Relaxed structures: P42/mnm TiO2(100) on Pbcn AlTaO4(001)

4 cells of TiO2(100) on 1 of AlTaO4(001), with [010] along [100]; the film is strained by −2.7% and −4.8% in the plane and +4.4% along its normal. The learned potential PET-MAD placed the film on the substrate, for up to three pairs of terminations. DFT then relaxed up to 6 Å on each side of the interface, with the rest of the substrate held and the rest of the film rigid, and the same atoms of each slab alone.

The interface (16 Al, 128 O, 16 Ta and 32 Ti atoms), relaxed in r2SCAN+rVV10:
192
Lattice="4.4625 0 0 0 11.259 0 0 0 51.2" pbc="T T F"
O 1.744 3.396 6.713
O 0.492 9.025 6.714
O 1.119 0.545 6.851
O 1.109 6.174 6.852
Ta 2.061 1.855 7.73
Al 2.145 4.87 7.663
Ta 0.169 7.485 7.73
Al 0.086 10.501 7.661
O 3.493 0.641 8.34
O 3.2 6.27 8.34
O 3.365 3.549 8.505
O 3.328 9.179 8.502
O 1.209 4.95 9.247
O 1.023 10.581 9.245
O 1.022 2.076 9.275
O 1.209 7.707 9.275
Al 4.437 0.712 10.026
Al 2.254 6.342 10.027
Ta 4.416 3.757 10.076
Ta 2.278 9.386 10.075
O 3.459 2.095 10.835
O 3.236 7.724 10.834
O 3.277 5.021 10.886
O 3.417 10.649 10.885
O 1.04 0.651 11.603
O 1.25 3.51 11.636
O 1.191 6.28 11.605
O 0.983 9.14 11.636
Ta 2.231 1.894 12.436
Al 2.231 4.899 12.436
Ta 0 7.524 12.436
Al 0 10.529 12.436
O 3.242 3.522 13.236
O 3.452 9.151 13.236
O 3.424 0.643 13.26
O 3.27 6.272 13.26
O 1.01 2.108 14.011
O 1.193 4.987 13.987
O 1.221 7.738 14.011
O 1.039 10.616 13.987
Al 0 0.73 14.811
Ta 0 3.735 14.811
Al 2.231 6.36 14.811
Ta 2.231 9.365 14.811
O 3.452 2.108 15.611
O 3.27 4.987 15.635
O 3.242 7.738 15.611
O 3.424 10.616 15.635
O 1.039 0.643 16.361
O 1.221 3.522 16.385
O 1.193 6.272 16.361
O 1.01 9.151 16.385
Ta 2.231 1.894 17.185
Al 2.231 4.899 17.185
Ta 0 7.524 17.185
Al 0 10.529 17.185
O 3.424 0.643 18.009
O 3.242 3.522 17.985
O 3.27 6.272 18.009
O 3.452 9.151 17.985
O 1.193 4.987 18.735
O 1.039 10.616 18.735
O 1.01 2.108 18.759
O 1.221 7.738 18.759
Al 0 0.73 19.559
Ta 0 3.735 19.559
Al 2.231 6.36 19.559
Ta 2.231 9.365 19.559
O 3.24 7.737 20.349
O 3.452 2.11 20.377
O 3.273 4.989 20.386
O 3.423 10.618 20.386
O 1.04 0.643 21.118
O 1.215 3.521 21.142
O 1.195 6.256 21.1
O 1.022 9.154 21.14
Al 2.228 4.89 21.931
Ta 0.008 7.494 21.907
Al 0.01 10.559 21.941
Ta 2.224 1.877 21.971
O 3.24 3.529 22.738
O 3.458 9.16 22.669
O 3.411 0.646 22.803
O 3.258 6.282 22.757
O 1.017 2.099 23.54
O 1.201 4.989 23.497
O 1.16 7.732 23.485
O 0.972 10.613 23.532
Ta 2.28 9.347 24.175
Ta 4.435 3.748 24.291
Al 2.217 6.344 24.319
Al 0.009 0.684 24.46
O 3.099 7.781 25.107
O 3.491 2.135 25.151
O 3.293 4.989 25.153
O 3.304 10.632 25.172
O 1.169 0.756 25.944
O 1.17 3.571 25.919
O 1.263 6.328 25.933
O 1.239 9.263 25.943
Ti 2.265 2.149 26.577
Ti 2.135 7.788 26.819
Ti 2.147 4.978 26.92
Ti 2.157 10.641 26.906
O 3.16 0.796 27.62
O 3.163 3.542 27.607
O 3.152 6.389 27.675
O 3.158 9.198 27.663
O 0.878 7.791 28.335
O 0.909 2.167 28.352
O 0.907 4.983 28.355
O 0.912 10.606 28.361
Ti 4.419 0.788 29.186
Ti 4.396 3.538 29.165
Ti 4.376 6.386 29.232
Ti 4.369 9.207 29.208
O 3.422 2.164 30.054
O 3.417 4.974 30.056
O 3.42 7.795 30.071
O 3.417 10.615 30.054
O 1.189 0.757 30.724
O 1.192 3.573 30.722
O 1.19 6.389 30.723
O 1.191 9.199 30.723
Ti 2.153 2.162 31.586
Ti 2.153 4.977 31.586
Ti 2.153 7.792 31.586
Ti 2.153 10.606 31.586
O 3.085 0.758 32.483
O 3.085 3.572 32.483
O 3.085 6.387 32.483
O 3.085 9.202 32.483
O 0.852 2.169 33.085
O 0.852 4.984 33.085
O 0.852 7.799 33.085
O 0.852 10.614 33.085
Ti 4.383 0.757 33.98
Ti 4.383 3.572 33.98
Ti 4.383 6.387 33.98
Ti 4.383 9.201 33.98
O 3.455 2.162 34.878
O 3.455 4.977 34.878
O 3.455 7.792 34.878
O 3.455 10.606 34.878
O 1.226 0.751 35.479
O 1.226 3.566 35.479
O 1.226 6.381 35.479
O 1.226 9.196 35.479
Ti 2.153 2.162 36.375
Ti 2.153 4.977 36.375
Ti 2.153 7.792 36.375
Ti 2.153 10.606 36.375
O 3.085 0.758 37.272
O 3.085 3.572 37.272
O 3.085 6.387 37.272
O 3.085 9.202 37.272
O 0.852 2.169 37.875
O 0.852 4.984 37.875
O 0.852 7.799 37.875
O 0.852 10.614 37.875
Ti 4.383 0.757 38.769
Ti 4.383 3.572 38.769
Ti 4.383 6.387 38.769
Ti 4.383 9.201 38.769
O 3.469 2.167 39.653
O 3.469 4.982 39.653
O 3.469 7.796 39.653
O 3.469 10.611 39.653
O 1.241 0.76 40.303
O 1.241 3.574 40.303
O 1.241 6.389 40.303
O 1.241 9.204 40.303
Ti 2.13 2.167 41.191
Ti 2.13 4.982 41.191
Ti 2.13 7.797 41.191
Ti 2.13 10.612 41.191
O 3.209 0.759 42.01
O 3.209 3.574 42.01
O 3.209 6.388 42.01
O 3.209 9.203 42.01
O 1.075 2.168 42.744
O 1.075 4.982 42.744
O 1.075 7.797 42.744
O 1.075 10.612 42.744
Ti 4.326 0.756 43.482
Ti 4.326 3.57 43.482
Ti 4.326 6.385 43.482
Ti 4.326 9.2 43.482
O 3.776 2.166 44.495
O 3.776 4.98 44.495
O 3.776 7.795 44.495
O 3.776 10.61 44.495

The strained slab of P42/mnm TiO2(100) alone (64 O and 32 Ti atoms), relaxed in r2SCAN+rVV10:
96
Lattice="4.4625 0 0 0 11.259 0 0 0 32" pbc="T T F"
O 1.538 0.759 6.682
O 1.539 3.573 6.681
O 1.537 6.388 6.682
O 1.539 9.203 6.681
Ti 2.092 2.166 7.691
Ti 2.092 4.981 7.691
Ti 2.092 7.795 7.691
Ti 2.092 10.61 7.691
O 3.306 0.759 8.427
O 3.306 3.574 8.428
O 3.306 6.388 8.427
O 3.306 9.203 8.427
O 0.985 2.166 9.178
O 0.984 4.981 9.178
O 0.984 7.796 9.178
O 0.984 10.61 9.178
Ti 4.363 0.759 9.986
Ti 4.362 3.573 9.986
Ti 4.363 6.388 9.986
Ti 4.362 9.203 9.986
O 3.455 2.166 10.865
O 3.455 4.981 10.865
O 3.455 7.796 10.865
O 3.455 10.611 10.865
O 1.222 0.759 11.533
O 1.223 3.574 11.533
O 1.222 6.389 11.533
O 1.222 9.203 11.533
Ti 2.15 2.164 12.408
Ti 2.15 4.979 12.408
Ti 2.15 7.793 12.408
Ti 2.15 10.608 12.408
O 3.082 0.759 13.305
O 3.082 3.574 13.305
O 3.082 6.389 13.305
O 3.082 9.204 13.305
O 0.849 2.171 13.908
O 0.849 4.986 13.908
O 0.849 7.8 13.908
O 0.849 10.615 13.908
Ti 4.381 0.759 14.802
Ti 4.381 3.574 14.802
Ti 4.381 6.388 14.802
Ti 4.381 9.203 14.802
O 3.452 2.164 15.7
O 3.452 4.978 15.7
O 3.452 7.793 15.7
O 3.452 10.608 15.7
O 1.223 0.753 16.302
O 1.223 3.568 16.302
O 1.223 6.383 16.302
O 1.223 9.197 16.302
Ti 2.15 2.164 17.197
Ti 2.15 4.979 17.197
Ti 2.15 7.793 17.197
Ti 2.15 10.608 17.197
O 3.082 0.759 18.094
O 3.082 3.574 18.094
O 3.082 6.389 18.094
O 3.082 9.204 18.094
O 0.849 2.171 18.697
O 0.849 4.986 18.697
O 0.849 7.8 18.697
O 0.849 10.615 18.697
Ti 4.381 0.759 19.591
Ti 4.381 3.574 19.591
Ti 4.381 6.388 19.591
Ti 4.381 9.203 19.591
O 3.466 2.169 20.476
O 3.466 4.983 20.476
O 3.466 7.798 20.476
O 3.466 10.613 20.476
O 1.238 0.761 21.125
O 1.238 3.576 21.125
O 1.238 6.391 21.125
O 1.238 9.205 21.125
Ti 2.127 2.169 22.013
Ti 2.127 4.984 22.013
Ti 2.127 7.799 22.013
Ti 2.127 10.613 22.013
O 3.206 0.76 22.832
O 3.206 3.575 22.832
O 3.206 6.39 22.832
O 3.206 9.205 22.832
O 1.072 2.169 23.566
O 1.072 4.984 23.566
O 1.072 7.799 23.566
O 1.072 10.614 23.566
Ti 4.324 0.757 24.304
Ti 4.324 3.572 24.304
Ti 4.324 6.387 24.304
Ti 4.324 9.201 24.304
O 3.773 2.167 25.317
O 3.773 4.982 25.317
O 3.773 7.797 25.317
O 3.773 10.611 25.317
